Relaxed structures from a DFT study of a Si vacancy near the interface of pseudomorphic Si0.75Ge0.25 on Si(001)

They can include metastable forms and reference structures, such as a clean host or a free molecule. Learned potentials proposed many of the starting structures, and made any amorphous part.

A periodic cell (Ge30Si209, charge -3, net moment 1 μB), relaxed in r2SCAN:
239
Lattice="12.174 0 0 0 12.174 0 0 0 32.9198" pbc="T T T"
Si 7.911 0.598 0.694
Si 11.558 1.852 0.701
Si 3.033 3.031 0.718
Si 6.675 4.286 0.695
Ge 10.338 5.473 0.724
Si 1.824 6.683 0.718
Si 5.466 7.926 0.713
Ge 9.117 9.134 0.721
Ge 0.624 10.307 0.699
Si 4.264 11.565 0.723
Ge 12.172 0.02 2.103
Si 3.644 1.211 2.094
Ge 7.296 2.439 2.095
Si 10.953 3.626 2.12
Si 2.392 4.845 2.074
Si 6.093 6.104 2.066
Si 9.736 7.306 2.134
Si 1.216 8.474 2.123
Si 4.843 9.735 2.1
Si 8.46 10.975 2.101
Si 1.847 0.606 3.487
Si 5.453 1.792 3.478
Si 9.145 3.02 3.497
Si 0.585 4.268 3.478
Ge 4.233 5.492 3.454
Si 7.895 6.704 3.454
Si 11.564 7.888 3.496
Si 3.022 9.132 3.485
Si 6.655 10.348 3.478
Ge 10.29 11.56 3.519
Si 7.272 8.508 4.811
Si 9.691 1.231 4.922
Ge 1.18 2.425 4.895
Ge 4.843 3.618 4.898
Ge 8.506 4.868 4.875
Si 12.15 6.066 4.88
Si 3.588 7.311 4.861
Si 10.949 9.698 4.856
Si 2.44 10.966 4.85
Si 6.063 12.169 4.862
Si 1.796 6.671 6.247
Ge 5.455 7.874 6.23
Ge 9.107 9.066 6.233
Si 4.235 11.607 6.229
Si 7.857 0.622 6.259
Si 11.501 1.817 6.305
Si 3.002 3.04 6.31
Si 6.679 4.242 6.289
Si 10.351 5.453 6.282
Ge 0.591 10.36 6.256
Si 1.178 8.482 7.61
Ge 4.851 9.773 7.63
Si 12.13 0.017 7.684
Si 3.621 1.214 7.651
Si 7.267 2.426 7.651
Si 10.915 3.639 7.68
Si 2.394 4.866 7.653
Si 6.043 6.038 7.654
Si 9.68 7.23 7.655
Ge 8.498 10.949 7.658
Si 1.794 0.622 9.026
Si 5.44 1.842 9.015
Si 9.076 3.02 9.045
Si 0.577 4.253 9.036
Si 4.227 5.426 9.023
Si 7.858 6.626 9.02
Ge 11.519 7.898 9.027
Ge 2.975 9.127 9.029
Si 6.671 10.318 9.055
Si 10.325 11.567 9.073
Ge 6.084 0.008 10.405
Si 9.665 1.204 10.428
Si 1.214 2.444 10.405
Si 4.82 3.627 10.427
Si 8.416 4.823 10.417
Si 12.155 6.063 10.418
Ge 3.621 7.25 10.443
Si 10.909 9.738 10.441
Si 2.345 10.969 10.399
Ge 7.247 8.451 10.452
Ge 11.537 1.792 11.784
Si 3.005 3.036 11.814
Si 6.617 4.224 11.841
Ge 10.27 5.492 11.765
Si 1.771 6.657 11.82
Si 9.094 9.13 11.815
Si 0.568 10.329 11.79
Ge 4.19 11.566 11.783
Si 7.872 0.637 11.863
Si 5.432 7.786 11.897
Si 1.202 8.513 13.147
Si 3.616 1.217 13.189
Ge 10.879 3.649 13.221
Si 2.4 4.864 13.193
Si 9.632 7.301 13.186
Ge 4.851 9.696 13.199
Si 8.498 10.956 13.173
Si 12.162 12.126 13.184
Si 7.164 2.423 13.258
Si 5.941 5.945 13.323
Si 1.802 0.603 14.523
Si 0.6 4.217 14.534
Ge 11.513 7.921 14.531
Si 10.331 11.555 14.527
Si 9.003 3.056 14.572
Si 7.825 6.64 14.572
Si 2.991 9.113 14.566
Si 6.713 10.338 14.564
Ge 5.278 1.953 14.767
Si 4.107 5.266 14.785
Ge 9.778 1.245 15.922
Ge 1.528 2.525 15.938
Ge 12.143 6.039 15.941
Si 3.609 7.286 15.899
Si 7.286 8.501 15.915
Si 10.94 9.772 15.927
Si 2.446 10.974 15.896
Si 6.096 12.162 15.893
Si 8.315 4.811 15.978
Si 3.978 3.426 16.695
Si 11.713 1.891 17.238
Si 7.903 0.615 17.289
Si 6.392 4.171 17.323
Si 10.235 5.432 17.283
Si 1.837 6.71 17.32
Si 5.453 7.897 17.27
Si 9.121 9.128 17.273
Si 0.621 10.38 17.261
Si 4.289 11.581 17.27
Si 3.808 1.427 18.404
Si 2.658 4.815 18.44
Si 0.063 0.056 18.609
Si 7.333 2.46 18.65
Si 11.018 3.66 18.621
Si 9.749 7.304 18.631
Si 1.229 8.556 18.63
Si 4.882 9.744 18.621
Si 8.542 10.968 18.634
Si 6.106 6.091 18.655
Si 1.967 0.722 19.845
Si 0.766 4.274 19.856
Si 5.516 1.817 19.985
Si 9.188 3.047 19.978
Si 4.275 5.521 19.998
Si 7.934 6.713 19.996
Si 11.59 7.923 19.979
Si 3.065 9.156 19.99
Si 6.714 10.353 19.99
Si 10.398 11.589 19.966
Si 9.777 1.224 21.344
Si 1.279 2.463 21.282
Si 4.905 3.668 21.327
Si 8.564 4.875 21.337
Si 0.084 6.071 21.278
Si 10.989 9.759 21.335
Si 2.489 11.042 21.274
Si 6.117 0.007 21.356
Si 3.673 7.333 21.362
Si 7.331 8.537 21.358
Si 7.949 0.614 22.707
Si 11.625 1.845 22.668
Si 3.078 3.063 22.688
Si 6.729 4.269 22.697
Si 10.415 5.482 22.663
Si 1.85 6.715 22.704
Si 5.504 7.931 22.717
Si 9.165 9.151 22.706
Si 0.662 10.395 22.659
Si 4.287 11.581 22.703
Si 0.036 0.021 24.049
Si 10.998 3.66 24.045
Si 9.786 7.306 24.041
Si 1.245 8.557 24.043
Si 3.677 1.237 24.06
Si 7.334 2.443 24.064
Si 2.462 4.881 24.059
Si 6.118 6.094 24.064
Si 4.891 9.756 24.072
Si 8.553 10.969 24.077
Si 1.853 0.624 25.426
Si 5.503 1.836 25.426
Si 9.166 3.053 25.416
Si 0.637 4.273 25.425
Si 4.287 5.486 25.425
Si 7.953 6.702 25.414
Si 11.595 7.937 25.415
Si 3.064 9.143 25.427
Si 6.719 10.361 25.433
Si 10.384 11.584 25.425
Si 6.103 0.009 26.796
Si 9.763 1.23 26.791
Si 1.236 2.446 26.793
Si 4.889 3.658 26.791
Si 8.545 4.873 26.785
Si 0.021 6.102 26.783
Si 3.669 7.311 26.787
Si 7.33 8.524 26.784
Si 10.977 9.752 26.79
Si 2.452 10.968 26.792
Si 10.366 5.486 28.15
Si 5.498 7.915 28.147
Si 7.93 0.619 28.155
Si 11.585 1.839 28.161
Si 3.062 3.052 28.158
Si 6.714 4.265 28.153
Si 1.844 6.704 28.154
Si 9.148 9.142 28.154
Si 0.627 10.357 28.157
Si 4.274 11.573 28.16
Si 0.013 0.006 29.522
Si 3.66 1.224 29.527
Si 7.31 2.437 29.524
Si 10.966 3.661 29.528
Si 2.445 4.876 29.521
Si 6.09 6.086 29.518
Si 9.743 7.306 29.515
Si 1.23 8.528 29.522
Si 4.882 9.737 29.514
Si 8.53 10.964 29.523
Si 1.834 0.612 30.893
Si 5.482 1.831 30.898
Si 9.132 3.046 30.889
Si 0.622 4.268 30.89
Si 4.264 5.483 30.894
Si 7.91 6.701 30.879
Si 11.57 7.91 30.876
Si 3.06 9.127 30.886
Si 6.698 10.353 30.884
Si 10.357 11.577 30.884
Si 8.493 4.868 32.24
Si 0.017 6.096 32.249
Si 7.274 8.515 32.243
Si 10.951 9.735 32.222
Si 2.471 10.959 32.243
Si 9.74 1.219 32.26
Si 1.216 2.437 32.258
Si 4.855 3.652 32.265
Si 3.648 7.303 32.269
Si 6.084 12.171 32.26

A periodic cell (Ge30Si209, charge -2), relaxed in r2SCAN:
239
Lattice="12.174 0 0 0 12.174 0 0 0 32.9198" pbc="T T T"
Si 7.918 0.593 0.698
Si 11.566 1.847 0.702
Si 3.04 3.025 0.719
Si 6.682 4.28 0.698
Ge 10.344 5.467 0.723
Si 1.83 6.679 0.715
Si 5.472 7.919 0.712
Ge 9.123 9.129 0.721
Ge 0.63 10.304 0.699
Si 4.273 11.558 0.723
Ge 0.016 0.017 2.103
Si 3.663 1.205 2.095
Ge 7.311 2.433 2.099
Si 10.968 3.621 2.121
Si 2.408 4.842 2.073
Si 6.107 6.1 2.067
Si 9.752 7.3 2.131
Si 1.233 8.472 2.119
Si 4.864 9.729 2.101
Si 8.478 10.969 2.103
Si 1.871 0.591 3.487
Si 5.474 1.776 3.484
Si 9.165 3.009 3.501
Si 0.607 4.258 3.476
Ge 4.253 5.478 3.455
Si 7.915 6.693 3.455
Si 11.585 7.878 3.491
Si 3.047 9.118 3.481
Si 6.681 10.332 3.483
Ge 10.314 11.549 3.519
Si 7.307 8.493 4.821
Si 2.475 10.95 4.849
Si 9.721 1.218 4.924
Ge 1.216 2.415 4.888
Ge 4.873 3.605 4.899
Ge 8.535 4.859 4.877
Si 0.01 6.059 4.876
Si 3.619 7.299 4.861
Si 10.983 9.687 4.855
Si 6.094 12.151 4.868
Si 1.832 6.653 6.248
Ge 5.487 7.855 6.232
Ge 9.154 9.048 6.24
Si 4.27 11.579 6.237
Si 7.892 0.598 6.265
Si 11.544 1.8 6.293
Si 3.037 3.022 6.311
Si 6.712 4.223 6.291
Si 10.389 5.442 6.276
Ge 0.635 10.33 6.253
Si 3.664 1.194 7.649
Si 1.228 8.458 7.623
Ge 4.886 9.743 7.645
Si 7.306 2.405 7.652
Si 10.968 3.627 7.662
Si 2.441 4.85 7.654
Si 6.086 6.022 7.657
Si 9.749 7.218 7.666
Ge 8.537 10.924 7.669
Si 0.011 12.169 7.662
Si 1.84 0.591 9.018
Si 5.481 1.819 9.021
Si 9.137 3.002 9.018
Si 0.623 4.235 9.03
Si 4.273 5.404 9.031
Si 7.914 6.621 9.003
Si 10.395 11.537 9.049
Ge 11.597 7.859 9.066
Ge 3.022 9.077 9.059
Si 6.707 10.282 9.07
Si 9.742 1.178 10.385
Si 1.264 2.421 10.38
Si 4.875 3.609 10.433
Si 8.494 4.817 10.371
Si 10.972 9.724 10.442
Si 2.389 10.94 10.399
Ge 6.117 12.151 10.411
Si 0.094 6.02 10.474
Ge 3.679 7.201 10.493
Ge 7.286 8.413 10.472
Ge 10.329 5.487 11.748
Si 7.958 0.607 11.8
Ge 11.596 1.772 11.763
Si 3.036 3.015 11.799
Si 6.709 4.246 11.787
Si 9.143 9.134 11.798
Si 0.633 10.285 11.809
Ge 4.225 11.509 11.8
Si 1.901 6.53 11.943
Si 5.498 7.7 11.955
Si 7.293 2.42 13.127
Si 3.65 1.201 13.156
Ge 10.944 3.64 13.189
Si 9.714 7.323 13.154
Si 1.29 8.453 13.163
Ge 4.889 9.634 13.217
Si 8.527 10.955 13.161
Si 0.028 12.104 13.177
Si 2.644 4.732 13.379
Si 6.018 5.844 13.398
Si 1.855 0.534 14.52
Ge 5.37 2.136 14.543
Si 9.057 3.093 14.529
Si 0.657 4.217 14.501
Si 7.904 6.717 14.516
Ge 11.572 7.923 14.522
Si 10.35 11.559 14.518
Si 3.083 8.932 14.615
Si 6.703 10.426 14.56
Si 4.549 4.66 15.237
Si 6.027 0.138 15.845
Ge 9.7 1.244 15.893
Ge 1.236 2.401 15.921
Si 8.5 4.927 15.915
Ge 0.05 6.047 15.929
Si 3.756 7.024 15.943
Si 7.29 8.558 15.893
Si 10.947 9.77 15.915
Si 2.462 10.866 15.885
Si 3.156 3.299 17.044
Si 6.489 4.43 17.036
Si 4.245 11.639 17.226
Si 7.824 0.668 17.257
Si 11.541 1.85 17.29
Si 10.328 5.49 17.274
Si 1.874 6.734 17.317
Si 5.46 7.966 17.269
Si 9.11 9.167 17.259
Si 0.607 10.38 17.259
Si 3.657 1.394 18.469
Si 7.193 2.589 18.48
Si 12.166 0.033 18.624
Si 10.932 3.681 18.64
Si 2.416 4.883 18.631
Si 6.099 6.143 18.61
Si 9.731 7.338 18.621
Si 1.209 8.565 18.629
Si 4.859 9.816 18.6
Si 8.487 11.012 18.606
Si 1.854 0.71 19.902
Si 5.453 1.9 19.916
Si 9.044 3.099 19.915
Si 0.59 4.298 19.993
Si 4.256 5.527 19.963
Si 7.904 6.741 19.988
Si 11.554 7.954 19.983
Si 3.041 9.192 19.971
Si 6.678 10.395 19.98
Si 10.324 11.605 19.969
Si 6.068 0.072 21.303
Si 9.692 1.275 21.3
Si 1.204 2.471 21.333
Si 4.857 3.699 21.324
Si 8.507 4.906 21.335
Si 12.159 6.126 21.346
Si 3.645 7.351 21.328
Si 7.294 8.569 21.343
Si 10.935 9.783 21.338
Si 2.437 11.043 21.297
Si 7.891 0.651 22.686
Si 11.534 1.864 22.674
Si 3.033 3.085 22.692
Si 6.681 4.295 22.697
Si 10.333 5.51 22.702
Si 1.82 6.741 22.695
Si 5.466 7.952 22.7
Si 9.117 9.171 22.709
Si 0.606 10.409 22.671
Si 4.254 11.621 22.681
Si 12.15 0.042 24.049
Si 1.209 8.575 24.045
Si 3.641 1.259 24.059
Si 7.293 2.47 24.062
Si 10.947 3.683 24.06
Si 2.425 4.908 24.059
Si 6.076 6.121 24.062
Si 9.725 7.336 24.064
Si 4.858 9.786 24.05
Si 8.505 11.001 24.061
Si 1.81 0.644 25.416
Si 5.469 1.854 25.426
Si 9.123 3.068 25.426
Si 0.602 4.29 25.423
Si 4.252 5.507 25.425
Si 7.903 6.722 25.429
Si 11.56 7.948 25.417
Si 3.035 9.169 25.416
Si 6.682 10.38 25.424
Si 10.335 11.597 25.425
Si 6.075 0.026 26.793
Si 9.732 1.244 26.797
Si 1.21 2.464 26.791
Si 4.862 3.678 26.791
Si 8.513 4.891 26.792
Si 12.167 6.117 26.786
Si 3.642 7.336 26.782
Si 7.295 8.548 26.789
Si 10.946 9.766 26.788
Si 2.422 10.989 26.784
Si 5.471 7.929 28.149
Si 7.904 0.625 28.157
Si 11.563 1.848 28.16
Si 3.04 3.062 28.157
Si 6.688 4.274 28.158
Si 10.342 5.494 28.153
Si 1.822 6.718 28.151
Si 9.123 9.15 28.155
Si 0.603 10.368 28.151
Si 4.249 11.586 28.156
Si 0 0.016 29.52
Si 3.647 1.236 29.527
Si 7.295 2.446 29.527
Si 10.953 3.67 29.529
Si 2.432 4.889 29.518
Si 6.074 6.1 29.518
Si 9.728 7.316 29.516
Si 1.215 8.54 29.519
Si 4.865 9.751 29.514
Si 8.516 10.973 29.524
Si 1.826 0.615 30.892
Si 5.473 1.832 30.9
Si 9.124 3.046 30.889
Si 0.615 4.272 30.889
Si 4.254 5.486 30.894
Si 7.9 6.702 30.88
Si 11.561 7.914 30.874
Si 3.05 9.132 30.885
Si 6.688 10.355 30.884
Si 10.349 11.579 30.883
Si 8.493 4.869 32.241
Si 0.016 6.1 32.249
Si 7.274 8.518 32.244
Si 10.952 9.739 32.224
Si 2.472 10.963 32.244
Si 6.086 -0.001 32.262
Si 9.742 1.221 32.263
Si 1.219 2.441 32.258
Si 4.855 3.656 32.267
Si 3.648 7.308 32.267

A periodic cell (Ge30Si209, charge -1, net moment 1 μB), relaxed in r2SCAN:
239
Lattice="12.174 0 0 0 12.174 0 0 0 32.9198" pbc="T T T"
Si 7.916 0.594 0.697
Si 11.563 1.848 0.703
Si 3.037 3.027 0.719
Si 6.681 4.281 0.697
Ge 10.343 5.468 0.725
Si 1.829 6.679 0.717
Si 5.471 7.92 0.712
Ge 9.123 9.13 0.722
Ge 0.628 10.304 0.7
Si 4.269 11.56 0.723
Ge 0.009 0.017 2.103
Si 3.655 1.207 2.094
Ge 7.306 2.435 2.097
Si 10.963 3.622 2.123
Si 2.402 4.843 2.074
Si 6.103 6.1 2.066
Si 9.748 7.301 2.132
Si 1.226 8.472 2.12
Si 4.856 9.73 2.098
Si 8.472 10.971 2.102
Si 1.859 0.598 3.487
Si 5.466 1.784 3.479
Si 9.157 3.012 3.501
Si 0.598 4.263 3.479
Ge 4.246 5.484 3.453
Si 7.908 6.696 3.454
Si 11.577 7.882 3.494
Si 3.038 9.124 3.48
Si 6.669 10.339 3.478
Ge 10.304 11.553 3.519
Si 7.29 8.499 4.812
Si 2.462 10.958 4.846
Si 9.708 1.221 4.925
Ge 1.199 2.42 4.893
Ge 4.861 3.611 4.895
Ge 8.525 4.862 4.876
Si 12.17 6.064 4.88
Si 3.606 7.304 4.858
Si 10.968 9.692 4.856
Si 6.081 12.159 4.862
Si 1.819 6.665 6.248
Ge 5.472 7.864 6.227
Ge 9.128 9.056 6.233
Ge 0.619 10.346 6.25
Si 4.256 11.593 6.229
Si 7.874 0.608 6.262
Si 11.524 1.808 6.301
Si 3.023 3.03 6.307
Si 6.698 4.232 6.286
Si 10.373 5.446 6.281
Si 3.648 1.204 7.646
Si 7.288 2.416 7.649
Si 2.42 4.857 7.65
Si 1.209 8.476 7.616
Ge 4.873 9.758 7.63
Si 12.166 0.005 7.67
Si 10.942 3.632 7.676
Si 6.065 6.03 7.65
Si 9.709 7.224 7.657
Ge 8.515 10.932 7.662
Si 1.827 0.607 9.02
Si 5.465 1.829 9.015
Si 9.103 3.011 9.035
Si 0.607 4.241 9.033
Si 4.251 5.415 9.022
Si 7.881 6.62 9.012
Ge 11.554 7.887 9.032
Ge 3.005 9.118 9.043
Si 10.364 11.549 9.047
Si 6.684 10.296 9.064
Si 9.716 1.185 10.391
Si 1.256 2.431 10.395
Si 4.851 3.618 10.425
Si 8.439 4.818 10.403
Si 0.018 6.046 10.422
Si 10.94 9.733 10.433
Si 2.382 10.97 10.41
Ge 6.107 12.168 10.407
Ge 3.649 7.232 10.452
Ge 7.263 8.426 10.465
Ge 10.29 5.491 11.746
Si 7.938 0.607 11.814
Ge 11.578 1.779 11.758
Si 3.043 3.017 11.815
Si 6.652 4.207 11.833
Si 1.805 6.64 11.839
Si 9.12 9.125 11.801
Si 0.598 10.325 11.787
Ge 4.221 11.575 11.812
Si 5.447 7.746 11.928
Si 1.221 8.505 13.145
Si 3.704 1.254 13.235
Si 7.253 2.382 13.187
Ge 10.905 3.637 13.173
Si 2.434 4.827 13.213
Si 9.654 7.301 13.165
Ge 4.875 9.679 13.204
Si 8.529 10.947 13.16
Si 0.022 12.129 13.177
Si 5.962 5.882 13.37
Si 1.856 0.587 14.509
Si 9.054 3.048 14.53
Si 0.584 4.245 14.502
Ge 11.523 7.93 14.52
Si 10.357 11.553 14.517
Si 7.856 6.651 14.559
Si 3.009 9.087 14.564
Si 6.733 10.346 14.557
Ge 5.44 2.06 14.753
Si 4.098 5.19 14.875
Si 6.109 0.019 15.856
Ge 9.753 1.231 15.904
Ge 1.311 2.468 15.892
Si 8.463 4.841 15.925
Ge 0 6.064 15.931
Si 3.623 7.263 15.926
Si 7.3 8.507 15.904
Si 10.943 9.772 15.922
Si 2.449 10.953 15.897
Si 3.323 3.393 16.912
Si 6.598 4.204 17.216
Si 4.29 11.612 17.228
Si 7.895 0.597 17.279
Si 11.612 1.867 17.285
Si 10.296 5.46 17.284
Si 1.819 6.761 17.327
Si 5.461 7.924 17.261
Si 9.122 9.133 17.268
Si 0.61 10.39 17.26
Si 3.745 1.422 18.414
Si 0.031 0.043 18.626
Si 7.324 2.458 18.609
Si 10.97 3.67 18.641
Si 2.486 4.898 18.571
Si 6.084 6.069 18.588
Si 9.734 7.31 18.629
Si 1.201 8.585 18.647
Si 4.872 9.778 18.611
Si 8.533 10.964 18.633
Si 1.915 0.727 19.867
Si 5.49 1.863 19.947
Si 9.144 3.054 19.986
Si 0.653 4.286 19.951
Si 4.27 5.514 19.978
Si 7.9 6.704 19.972
Si 11.559 7.937 19.992
Si 3.055 9.175 19.982
Si 6.699 10.364 19.986
Si 10.37 11.588 19.982
Si 6.087 0.032 21.324
Si 9.752 1.233 21.348
Si 1.247 2.465 21.316
Si 4.882 3.679 21.33
Si 8.529 4.886 21.338
Si 0.027 6.105 21.327
Si 3.663 7.339 21.341
Si 7.307 8.536 21.343
Si 2.472 11.048 21.284
Si 10.963 9.766 21.35
Si 7.915 0.63 22.697
Si 11.591 1.846 22.688
Si 3.059 3.071 22.697
Si 6.704 4.279 22.703
Si 10.366 5.495 22.689
Si 1.84 6.724 22.702
Si 5.485 7.936 22.71
Si 9.134 9.152 22.707
Si 0.64 10.403 22.666
Si 4.273 11.599 22.697
Si 1.235 8.565 24.044
Si 0.014 0.025 24.061
Si 3.661 1.244 24.065
Si 7.312 2.452 24.066
Si 10.973 3.67 24.056
Si 2.446 4.893 24.064
Si 6.096 6.104 24.067
Si 9.753 7.32 24.059
Si 4.875 9.766 24.063
Si 8.522 10.979 24.067
Si 1.837 0.629 25.43
Si 5.487 1.842 25.431
Si 9.144 3.057 25.423
Si 0.62 4.281 25.426
Si 4.27 5.494 25.431
Si 7.927 6.708 25.426
Si 11.581 7.942 25.415
Si 3.052 9.153 25.427
Si 6.699 10.366 25.432
Si 10.357 11.585 25.423
Si 6.089 0.014 26.798
Si 9.747 1.233 26.795
Si 1.224 2.454 26.795
Si 4.876 3.666 26.795
Si 8.53 4.879 26.791
Si 0.009 6.11 26.786
Si 3.658 7.321 26.789
Si 7.313 8.534 26.79
Si 10.962 9.757 26.789
Si 2.441 10.975 26.794
Si 7.917 0.619 28.158
Si 11.574 1.84 28.161
Si 3.052 3.055 28.16
Si 6.702 4.267 28.159
Si 10.355 5.489 28.152
Si 1.834 6.71 28.156
Si 5.486 7.92 28.152
Si 9.137 9.143 28.156
Si 0.615 10.36 28.156
Si 4.264 11.576 28.164
Si 0.007 0.009 29.522
Si 3.655 1.228 29.53
Si 7.303 2.439 29.527
Si 10.961 3.664 29.529
Si 2.439 4.881 29.522
Si 6.083 6.091 29.521
Si 9.738 7.309 29.517
Si 1.223 8.533 29.522
Si 4.876 9.742 29.518
Si 8.525 10.967 29.525
Si 1.83 0.612 30.894
Si 5.478 1.829 30.901
Si 9.13 3.044 30.89
Si 0.619 4.267 30.89
Si 4.26 5.482 30.896
Si 7.907 6.699 30.881
Si 11.566 7.91 30.877
Si 3.056 9.128 30.887
Si 6.695 10.352 30.887
Si 10.355 11.576 30.884
Si 8.496 4.867 32.242
Si 7.277 8.515 32.245
Si 10.953 9.735 32.225
Si 2.472 10.96 32.245
Si 9.743 1.219 32.262
Si 1.219 2.437 32.259
Si 4.857 3.653 32.267
Si 0.018 6.096 32.25
Si 3.65 7.304 32.269
Si 6.087 12.171 32.263

A periodic cell (Ge30Si209), relaxed in r2SCAN:
239
Lattice="12.174 0 0 0 12.174 0 0 0 32.9198" pbc="T T T"
Si 7.917 0.6 0.696
Si 11.564 1.855 0.704
Si 3.037 3.033 0.718
Si 6.681 4.287 0.697
Ge 10.343 5.474 0.725
Si 1.828 6.685 0.716
Si 5.47 7.926 0.712
Ge 9.123 9.135 0.722
Ge 0.628 10.31 0.699
Si 4.269 11.566 0.721
Ge 0.012 0.025 2.102
Si 3.658 1.215 2.092
Ge 7.311 2.443 2.096
Si 10.968 3.633 2.125
Si 2.405 4.851 2.074
Si 6.106 6.109 2.067
Si 9.751 7.309 2.133
Si 1.228 8.48 2.12
Si 4.858 9.738 2.097
Si 8.475 10.978 2.1
Si 1.863 0.61 3.485
Si 5.47 1.796 3.477
Si 9.162 3.024 3.5
Si 0.604 4.279 3.482
Ge 4.249 5.497 3.453
Si 7.912 6.708 3.455
Si 11.58 7.895 3.496
Si 3.04 9.136 3.479
Si 6.672 10.351 3.475
Ge 10.308 11.566 3.517
Si 7.295 8.515 4.812
Si 2.467 10.973 4.845
Si 6.088 -0.001 4.858
Si 9.717 1.235 4.924
Ge 1.207 2.435 4.891
Ge 4.869 3.625 4.892
Ge 8.533 4.876 4.876
Si 0.007 6.084 4.887
Si 3.612 7.32 4.858
Si 10.974 9.708 4.857
Ge 5.477 7.882 6.227
Ge 9.132 9.076 6.231
Si 4.263 11.611 6.225
Si 7.881 0.626 6.258
Si 11.534 1.824 6.301
Si 3.031 3.049 6.304
Si 6.705 4.249 6.284
Si 10.382 5.463 6.282
Si 1.83 6.692 6.258
Ge 0.625 10.367 6.251
Si 3.661 1.224 7.642
Si 7.299 2.435 7.646
Si 2.431 4.877 7.649
Si 6.074 6.05 7.647
Si 1.225 8.512 7.629
Ge 4.882 9.781 7.63
Si 0.003 0.026 7.673
Si 10.956 3.649 7.675
Si 9.718 7.246 7.652
Ge 8.522 10.956 7.66
Si 1.845 0.63 9.021
Si 5.475 1.853 9.012
Si 9.114 3.031 9.03
Si 0.622 4.261 9.034
Si 4.26 5.44 9.02
Si 7.891 6.644 9.006
Ge 11.562 7.913 9.027
Si 10.371 11.57 9.046
Ge 3.025 9.164 9.064
Si 6.691 10.324 9.063
Ge 6.117 0.025 10.412
Si 9.731 1.21 10.39
Si 1.277 2.45 10.395
Si 4.864 3.642 10.422
Si 8.453 4.842 10.392
Si 0.024 6.071 10.412
Ge 3.656 7.259 10.448
Si 10.952 9.758 10.43
Si 2.409 11.024 10.447
Ge 7.277 8.454 10.456
Ge 11.602 1.791 11.747
Ge 10.301 5.511 11.736
Si 7.954 0.618 11.814
Si 3.06 3.059 11.822
Si 6.665 4.245 11.82
Si 1.805 6.673 11.827
Si 9.133 9.145 11.795
Si 0.609 10.35 11.788
Si 5.456 7.786 11.911
Ge 4.258 11.647 11.87
Ge 10.947 3.656 13.146
Si 1.221 8.526 13.139
Si 7.322 2.436 13.169
Si 2.434 4.866 13.203
Si 9.665 7.319 13.156
Ge 4.879 9.706 13.212
Si 8.545 10.962 13.164
Si 0.038 12.149 13.177
Si 3.715 1.356 13.317
Si 5.975 5.926 13.347
Si 1.86 0.605 14.536
Si 9.122 3.06 14.513
Si 0.599 4.262 14.501
Si 7.867 6.667 14.545
Ge 11.527 7.94 14.514
Si 10.374 11.559 14.521
Si 3.005 9.105 14.558
Si 6.745 10.351 14.553
Ge 5.601 2.053 14.806
Si 4.11 5.253 14.824
Ge 9.743 1.224 15.903
Ge 1.246 2.464 15.903
Si 8.495 4.843 15.89
Ge 12.165 6.07 15.924
Si 3.609 7.28 15.917
Si 7.301 8.509 15.906
Si 10.944 9.771 15.924
Si 2.443 10.954 15.905
Si 6.128 12.163 15.919
Si 3.199 3.331 17.001
Si 6.61 4.057 17.057
Si 5.457 7.899 17.246
Si 4.276 11.591 17.247
Si 7.924 0.554 17.31
Si 11.577 1.848 17.306
Si 10.301 5.45 17.287
Si 1.81 6.752 17.321
Si 9.127 9.114 17.268
Si 0.605 10.38 17.266
Si 3.715 1.385 18.45
Si 6.036 5.963 18.483
Si 0.018 0.025 18.636
Si 7.311 2.417 18.597
Si 10.949 3.657 18.648
Si 2.437 4.896 18.599
Si 9.722 7.287 18.625
Si 1.19 8.569 18.648
Si 4.865 9.745 18.615
Si 8.543 10.921 18.654
Si 1.89 0.698 19.892
Si 5.478 1.841 19.949
Si 7.861 6.634 19.911
Si 9.123 3.041 19.986
Si 0.616 4.269 19.974
Si 4.263 5.479 19.958
Si 11.545 7.918 19.993
Si 3.043 9.152 19.985
Si 6.69 10.337 19.986
Si 10.367 11.564 19.999
Si 6.078 0.008 21.324
Si 9.735 1.215 21.346
Si 1.23 2.448 21.328
Si 4.871 3.658 21.33
Si 8.506 4.866 21.333
Si 0.006 6.094 21.339
Si 3.658 7.311 21.328
Si 7.281 8.479 21.308
Si 2.459 11.02 21.296
Si 10.955 9.74 21.358
Si 7.902 0.61 22.698
Si 11.572 1.832 22.692
Si 3.049 3.054 22.7
Si 6.689 4.26 22.704
Si 10.344 5.48 22.691
Si 1.835 6.703 22.697
Si 5.473 7.91 22.703
Si 9.111 9.112 22.685
Si 0.629 10.379 22.677
Si 4.264 11.58 22.699
Si 1.231 8.543 24.046
Si 0.001 0.008 24.06
Si 3.652 1.228 24.066
Si 7.301 2.435 24.067
Si 10.957 3.656 24.058
Si 2.437 4.877 24.066
Si 6.085 6.087 24.069
Si 9.738 7.303 24.061
Si 4.869 9.746 24.059
Si 8.507 10.947 24.052
Si 1.825 0.617 25.428
Si 5.477 1.829 25.433
Si 9.131 3.043 25.425
Si 0.608 4.269 25.425
Si 4.26 5.481 25.433
Si 7.914 6.695 25.429
Si 11.572 7.926 25.412
Si 3.047 9.138 25.426
Si 6.69 10.349 25.429
Si 10.341 11.563 25.415
Si 6.083 0.001 26.796
Si 9.737 1.215 26.789
Si 1.216 2.443 26.794
Si 4.869 3.654 26.796
Si 8.521 4.867 26.793
Si 0.001 6.098 26.786
Si 3.652 7.311 26.791
Si 7.305 8.522 26.791
Si 10.956 9.743 26.786
Si 2.435 10.964 26.791
Si 7.91 0.61 28.157
Si 11.564 1.829 28.157
Si 3.043 3.048 28.16
Si 6.694 4.26 28.161
Si 10.348 5.48 28.152
Si 1.827 6.702 28.155
Si 5.479 7.913 28.154
Si 9.131 9.135 28.156
Si 0.609 10.352 28.153
Si 4.258 11.569 28.162
Si 0.004 0.004 29.52
Si 3.651 1.223 29.528
Si 7.3 2.433 29.527
Si 10.956 3.656 29.526
Si 2.435 4.876 29.521
Si 6.08 6.086 29.522
Si 9.734 7.304 29.517
Si 1.219 8.528 29.521
Si 4.872 9.738 29.517
Si 8.522 10.961 29.524
Si 1.827 0.611 30.892
Si 5.475 1.828 30.9
Si 9.126 3.042 30.889
Si 0.614 4.265 30.888
Si 4.256 5.481 30.896
Si 7.904 6.698 30.882
Si 11.563 7.909 30.876
Si 3.052 9.127 30.887
Si 6.692 10.351 30.886
Si 10.352 11.575 30.884
Si 8.496 4.868 32.242
Si 0.017 6.097 32.249
Si 7.277 8.517 32.245
Si 10.953 9.736 32.224
Si 2.472 10.961 32.243
Si 9.744 1.221 32.263
Si 1.219 2.439 32.258
Si 4.857 3.655 32.267
Si 3.649 7.305 32.269
Si 6.087 12.172 32.262
